Relaxed crystal structures

Ca4Al3CrSiBO14 (P1), relaxed in r2SCAN+U:
{"group": "P1", "cell": {"a": 4.993, "b": 7.606, "c": 7.633, "alpha": 89.37, "beta": 88.82, "gamma": 90.07}, "sites": [["Ca", "1a", 0, 0, 0], ["Ca", "1a", -0.001, 0.823, 0.5316], ["Ca", "1a", 0.0293, 0.5119, 0.8642], ["Ca", "1a", 0.9873, 0.3229, 0.3255], ["Al", "1a", 0.4678, 0.2997, 0.0371], ["Al", "1a", 0.5032, 0.1399, 0.683], ["Al", "1a", 0.509, 0.6645, 0.1741], ["Cr", "1a", 0.5453, 0.5169, 0.5474], ["Si", "1a", 0.4488, 0.0108, 0.3258], ["B", "1a", 0.5637, 0.8014, 0.8301], ["O", "1a", 0.2056, 0.5199, 0.5446], ["O", "1a", 0.2804, 0.8043, 0.8314], ["O", "1a", 0.3072, 0.492, 0.1086], ["O", "1a", 0.3021, 0.0642, 0.512], ["O", "1a", 0.3105, 0.2431, 0.8431], ["O", "1a", 0.308, 0.8237, 0.2784], ["O", "1a", 0.3219, 0.1471, 0.1849], ["O", "1a", 0.6854, 0.6574, 0.7069], ["O", "1a", 0.6962, 0.7568, 0.9997], ["O", "1a", 0.7013, 0.9667, 0.7616], ["O", "1a", 0.7008, 0.3077, 0.5795], ["O", "1a", 0.716, 0.5866, 0.3465], ["O", "1a", 0.7687, 0.0105, 0.3266], ["O", "1a", 0.8097, 0.2994, 0.0411]]}

Na2MgCrO4 (Pc), relaxed in r2SCAN+U:
{"group": "Pn", "cell": {"a": 7.144, "b": 5.68, "c": 5.299, "beta": 90.1}, "sites": [["Cr", "2a", 0.13, 0.818, 0], ["Mg", "2a", 0.3761, 0.3176, -0.0039], ["Na", "2a", 0.126, 0.1715, 0.4809], ["Na", "2a", 0.3824, 0.6785, 0.4831], ["O", "2a", 0.1017, 0.7942, 0.3315], ["O", "2a", 0.1574, 0.1212, 0.9216], ["O", "2a", 0.9229, 0.7055, 0.8605], ["O", "2a", 0.3326, 0.6515, 0.9183]]}

Na4Mg2CrSiO8 (P1), relaxed in r2SCAN+U:
{"group": "P1", "cell": {"a": 7.082, "b": 5.574, "c": 5.267, "alpha": 90.03, "beta": 90.09, "gamma": 90.06}, "sites": [["Cr", "1a", 0.13, 0.818, 0], ["Si", "1a", 0.6294, 0.1867, 0.4973], ["Mg", "1a", 0.3821, 0.3171, -0.0063], ["Mg", "1a", 0.8711, 0.6854, 0.4948], ["Na", "1a", 0.1268, 0.1802, 0.4765], ["Na", "1a", 0.6269, 0.8379, 0.9825], ["Na", "1a", 0.3907, 0.6818, 0.4803], ["Na", "1a", 0.8742, 0.318, 0.984], ["O", "1a", 0.1036, 0.7889, 0.3336], ["O", "1a", 0.1551, 0.1277, 0.9251], ["O", "1a", 0.9202, 0.705, 0.8611], ["O", "1a", 0.337, 0.6558, 0.9161], ["O", "1a", 0.5985, 0.2077, 0.8042], ["O", "1a", 0.6623, 0.9038, 0.4206], ["O", "1a", 0.4396, 0.2875, 0.3547], ["O", "1a", 0.816, 0.3471, 0.4193]]}

Na6Mg3CrSi2O12 (P1), relaxed in r2SCAN+U:
{"group": "P1", "cell": {"a": 7.036, "b": 7.657, "c": 11.906, "alpha": 105.77, "beta": 90.13, "gamma": 89.89}, "sites": [["Cr", "1a", 0.1314, 0.5416, 0.2702], ["Cr", "1a", 0.6316, 0.2891, 0.892], ["Si", "1a", 0.1302, 0.2075, 0.6045], ["Si", "1a", 0.1297, 0.8774, 0.939], ["Si", "1a", 0.6282, 0.9564, 0.2292], ["Si", "1a", 0.6312, 0.6214, 0.5636], ["Mg", "1a", 0.3804, 0.2046, 0.1019], ["Mg", "1a", 0.3803, 0.8813, 0.4396], ["Mg", "1a", 0.3711, 0.5456, 0.769], ["Mg", "1a", 0.8743, 0.2865, 0.3957], ["Mg", "1a", 0.8815, 0.9529, 0.7238], ["Mg", "1a", 0.8765, 0.6312, 0.06], ["Na", "1a", 0.1264, 0.9588, 0.2209], ["Na", "1a", 0.1313, 0.6157, 0.5471], ["Na", "1a", 0.1252, 0.2822, 0.8832], ["Na", "1a", 0.6267, 0.2303, 0.6028], ["Na", "1a", 0.6294, 0.8845, 0.9333], ["Na", "1a", 0.6273, 0.5594, 0.2735], ["Na", "1a", 0.3875, 0.2879, 0.3897], ["Na", "1a", 0.3808, 0.9558, 0.7208], ["Na", "1a", 0.382, 0.6333, 0.0553], ["Na", "1a", 0.8779, 0.8844, 0.4369], ["Na", "1a", 0.8871, 0.5535, 0.7628], ["Na", "1a", 0.8847, 0.2098, 0.1019], ["O", "1a", 0.1036, 0.4082, 0.3693], ["O", "1a", 0.1567, 0.773, 0.3501], ["O", "1a", 0.9219, 0.5152, 0.1851], ["O", "1a", 0.337, 0.4599, 0.1859], ["O", "1a", 0.102, 0.0881, 0.6985], ["O", "1a", 0.1595, 0.4232, 0.6731], ["O", "1a", 0.9373, 0.1844, 0.5243], ["O", "1a", 0.3212, 0.131, 0.5268], ["O", "1a", 0.0992, 0.7641, 0.0362], ["O", "1a", 0.162, 0.0923, 0.0083], ["O", "1a", 0.9397, 0.8562, 0.8564], ["O", "1a", 0.3177, 0.7962, 0.8596], ["O", "1a", 0.5991, 0.8699, 0.3397], ["O", "1a", 0.6596, 0.7934, 0.1084], ["O", "1a", 0.4361, 0.0709, 0.2166], ["O", "1a", 0.8167, 0.0883, 0.2568], ["O", "1a", 0.5979, 0.5405, 0.6761], ["O", "1a", 0.6602, 0.4526, 0.4453], ["O", "1a", 0.4422, 0.738, 0.5479], ["O", "1a", 0.8243, 0.7475, 0.5881], ["O", "1a", 0.6072, 0.19, 0.0088], ["O", "1a", 0.6588, 0.11, 0.7618], ["O", "1a", 0.4207, 0.4114, 0.8841], ["O", "1a", 0.8337, 0.4335, 0.9184]]}

Na6MgAl4CrO12 (Pc), relaxed in r2SCAN+U:
{"group": "Pc", "cell": {"a": 7.565, "b": 7.075, "c": 11.833, "beta": 106.09}, "sites": [["Na", "2a", 0, 0.1226, 0], ["Na", "2a", 0.0738, 0.3738, 0.7885], ["Na", "2a", 0.339, 0.1265, 0.6668], ["Na", "2a", 0.4263, 0.3635, 0.4604], ["Na", "2a", 0.6848, 0.1247, 0.3392], ["Na", "2a", 0.7506, 0.3718, 0.1205], ["Mg", "2a", 0.748, 0.1197, 0.6311], ["Al", "2a", 0.0836, 0.1228, 0.2981], ["Al", "2a", 0.4133, 0.126, 0.9561], ["Al", "2a", 0.6615, 0.3685, 0.8422], ["Al", "2a", 0.9927, 0.3826, 0.5052], ["Cr", "2a", 0.3364, 0.3741, 0.1719], ["O", "2a", 0.0044, 0.1806, 0.421], ["O", "2a", 0.2174, 0.3269, 0.2784], ["O", "2a", 0.2198, 0.0843, 0.8342], ["O", "2a", 0.2333, 0.4305, 0.5837], ["O", "2a", 0.321, 0.1717, 0.0819], ["O", "2a", 0.5262, 0.3393, 0.9416], ["O", "2a", 0.5481, 0.0736, 0.4902], ["O", "2a", 0.5684, 0.4236, 0.2529], ["O", "2a", 0.6412, 0.1663, 0.7595], ["O", "2a", 0.877, 0.3452, 0.609], ["O", "2a", 0.8937, 0.4217, 0.917], ["O", "2a", 0.9075, 0.0999, 0.1702]]}

Li6Mg3CrSi2O12 (P1), relaxed in r2SCAN+U:
{"group": "P1", "cell": {"a": 6.302, "b": 7.307, "c": 11.218, "alpha": 103.63, "beta": 90.16, "gamma": 89.87}, "sites": [["Cr", "1a", 0.1314, 0.5568, 0.2746], ["Cr", "1a", 0.6314, 0.2807, 0.8851], ["Si", "1a", 0.1302, 0.2195, 0.6083], ["Si", "1a", 0.1308, 0.8872, 0.9429], ["Si", "1a", 0.6303, 0.9484, 0.2233], ["Si", "1a", 0.6305, 0.6124, 0.5568], ["Mg", "1a", 0.3783, 0.2208, 0.1061], ["Mg", "1a", 0.3812, 0.895, 0.4434], ["Mg", "1a", 0.3713, 0.5607, 0.7712], ["Mg", "1a", 0.8736, 0.2794, 0.3861], ["Mg", "1a", 0.8811, 0.9441, 0.7165], ["Mg", "1a", 0.876, 0.6207, 0.0518], ["Li", "1a", 0.1294, 0.9466, 0.2159], ["Li", "1a", 0.1291, 0.6032, 0.547], ["Li", "1a", 0.1301, 0.273, 0.8807], ["Li", "1a", 0.6292, 0.2343, 0.6087], ["Li", "1a", 0.6294, 0.8964, 0.9436], ["Li", "1a", 0.6301, 0.567, 0.2786], ["Li", "1a", 0.3842, 0.2869, 0.3904], ["Li", "1a", 0.3795, 0.9525, 0.721], ["Li", "1a", 0.3826, 0.6274, 0.0554], ["Li", "1a", 0.8794, 0.8871, 0.439], ["Li", "1a", 0.885, 0.5522, 0.7676], ["Li", "1a", 0.8821, 0.2132, 0.103], ["O", "1a", 0.1295, 0.4269, 0.3891], ["O", "1a", 0.1321, 0.8004, 0.3441], ["O", "1a", 0.8984, 0.4875, 0.1858], ["O", "1a", 0.3625, 0.4882, 0.1856], ["O", "1a", 0.1285, 0.1019, 0.716], ["O", "1a", 0.1323, 0.4465, 0.6693], ["O", "1a", 0.9146, 0.1599, 0.5251], ["O", "1a", 0.3451, 0.1591, 0.5256], ["O", "1a", 0.1279, 0.7736, 0.0526], ["O", "1a", 0.1346, 0.114, 0.0043], ["O", "1a", 0.9171, 0.8274, 0.8578], ["O", "1a", 0.343, 0.8248, 0.858], ["O", "1a", 0.6281, 0.8435, 0.3374], ["O", "1a", 0.6334, 0.7914, 0.0922], ["O", "1a", 0.4159, 0.0806, 0.2352], ["O", "1a", 0.8435, 0.0808, 0.2368], ["O", "1a", 0.627, 0.5095, 0.6718], ["O", "1a", 0.6334, 0.4536, 0.4266], ["O", "1a", 0.4154, 0.7437, 0.5674], ["O", "1a", 0.845, 0.7432, 0.5688], ["O", "1a", 0.6308, 0.1649, 0.0067], ["O", "1a", 0.632, 0.1076, 0.7453], ["O", "1a", 0.3988, 0.4226, 0.9023], ["O", "1a", 0.8619, 0.4231, 0.9013]]}

Li6Mg3CrGe2O12 (P1), relaxed in r2SCAN+U:
{"group": "P1", "cell": {"a": 6.372, "b": 7.404, "c": 11.362, "alpha": 103.37, "beta": 90.15, "gamma": 89.89}, "sites": [["Cr", "1a", 0.1317, 0.5576, 0.2761], ["Cr", "1a", 0.6316, 0.2779, 0.8863], ["Ge", "1a", 0.1309, 0.2224, 0.6092], ["Ge", "1a", 0.131, 0.8881, 0.9436], ["Ge", "1a", 0.6309, 0.9453, 0.2208], ["Ge", "1a", 0.6311, 0.6111, 0.5549], ["Mg", "1a", 0.3778, 0.2263, 0.1068], ["Mg", "1a", 0.3788, 0.8939, 0.4423], ["Mg", "1a", 0.3767, 0.559, 0.7748], ["Mg", "1a", 0.8774, 0.28, 0.3834], ["Mg", "1a", 0.8788, 0.9444, 0.7176], ["Mg", "1a", 0.8771, 0.6127, 0.0519], ["Li", "1a", 0.1298, 0.9443, 0.2167], ["Li", "1a", 0.1301, 0.6095, 0.5491], ["Li", "1a", 0.1299, 0.2742, 0.8829], ["Li", "1a", 0.63, 0.2294, 0.6089], ["Li", "1a", 0.63, 0.8954, 0.9422], ["Li", "1a", 0.6299, 0.563, 0.2774], ["Li", "1a", 0.3828, 0.2866, 0.3875], ["Li", "1a", 0.3814, 0.9515, 0.7217], ["Li", "1a", 0.3825, 0.6202, 0.0554], ["Li", "1a", 0.8813, 0.8865, 0.4386], ["Li", "1a", 0.8829, 0.5519, 0.7712], ["Li", "1a", 0.8825, 0.2182, 0.1039], ["O", "1a", 0.1292, 0.431, 0.3912], ["O", "1a", 0.1331, 0.7986, 0.3433], ["O", "1a", 0.901, 0.4885, 0.1881], ["O", "1a", 0.3601, 0.4889, 0.1876], ["O", "1a", 0.1284, 0.0974, 0.7237], ["O", "1a", 0.1332, 0.4618, 0.6748], ["O", "1a", 0.9032, 0.1579, 0.5205], ["O", "1a", 0.3579, 0.1569, 0.521], ["O", "1a", 0.1281, 0.7647, 0.0589], ["O", "1a", 0.1334, 0.1277, 0.0081], ["O", "1a", 0.9039, 0.8226, 0.8544], ["O", "1a", 0.3571, 0.8217, 0.8548], ["O", "1a", 0.6283, 0.8341, 0.3422], ["O", "1a", 0.6333, 0.7781, 0.083], ["O", "1a", 0.4035, 0.0855, 0.2344], ["O", "1a", 0.8573, 0.0853, 0.2353], ["O", "1a", 0.6283, 0.4999, 0.6763], ["O", "1a", 0.6332, 0.4447, 0.4168], ["O", "1a", 0.4037, 0.7513, 0.5686], ["O", "1a", 0.8577, 0.751, 0.569], ["O", "1a", 0.6292, 0.1653, 0.0084], ["O", "1a", 0.6331, 0.1082, 0.7479], ["O", "1a", 0.401, 0.4183, 0.903], ["O", "1a", 0.8601, 0.4188, 0.9029]]}

Li6Mg3CrGe2O12 (Pm), relaxed in r2SCAN+U:
{"group": "Pm", "cell": {"a": 7.393, "b": 6.325, "c": 11.342, "beta": 103.35}, "sites": [["Cr", "1a", 0.5505, 0, 0.2724], ["Cr", "1b", 0.2849, 0.5, 0.8897], ["Ge", "1a", 0.218, 0, 0.6071], ["Ge", "1a", 0.8833, 0, 0.9417], ["Ge", "1b", 0.949, 0.5, 0.2228], ["Ge", "1b", 0.6155, 0.5, 0.5575], ["Mg", "1a", 0.9489, 0, 0.2198], ["Mg", "1a", 0.6159, 0, 0.5508], ["Mg", "1a", 0.2794, 0, 0.8855], ["Mg", "1b", 0.2237, 0.5, 0.6068], ["Mg", "1b", 0.8905, 0.5, 0.9385], ["Mg", "1b", 0.5577, 0.5, 0.2747], ["Li", "2c", 0.2238, 0.2498, 0.1066], ["Li", "2c", 0.8914, 0.2504, 0.4412], ["Li", "2c", 0.5577, 0.2473, 0.7734], ["Li", "2c", 0.2808, 0.2514, 0.3849], ["Li", "2c", 0.9466, 0.2497, 0.7188], ["Li", "2c", 0.6149, 0.2514, 0.0522], ["O", "1a", 0.4349, 0, 0.3934], ["O", "1a", 0.7932, 0, 0.3414], ["O", "2c", 0.4872, 0.234, 0.1864], ["O", "1a", 0.1022, 0, 0.7266], ["O", "1a", 0.4597, 0, 0.6715], ["O", "2c", 0.155, 0.2308, 0.5204], ["O", "1a", 0.769, 0, 0.0619], ["O", "1a", 0.125, 0, 0.0065], ["O", "2c", 0.8208, 0.2297, 0.8539], ["O", "1b", 0.8284, 0.5, 0.34], ["O", "1b", 0.7824, 0.5, 0.0832], ["O", "2c", 0.0861, 0.2696, 0.2361], ["O", "1b", 0.4944, 0.5, 0.6744], ["O", "1b", 0.448, 0.5, 0.4182], ["O", "2c", 0.7527, 0.2699, 0.5698], ["O", "1b", 0.1607, 0.5, 0.0062], ["O", "1b", 0.1125, 0.5, 0.7506], ["O", "2c", 0.4206, 0.2659, 0.9031]]}
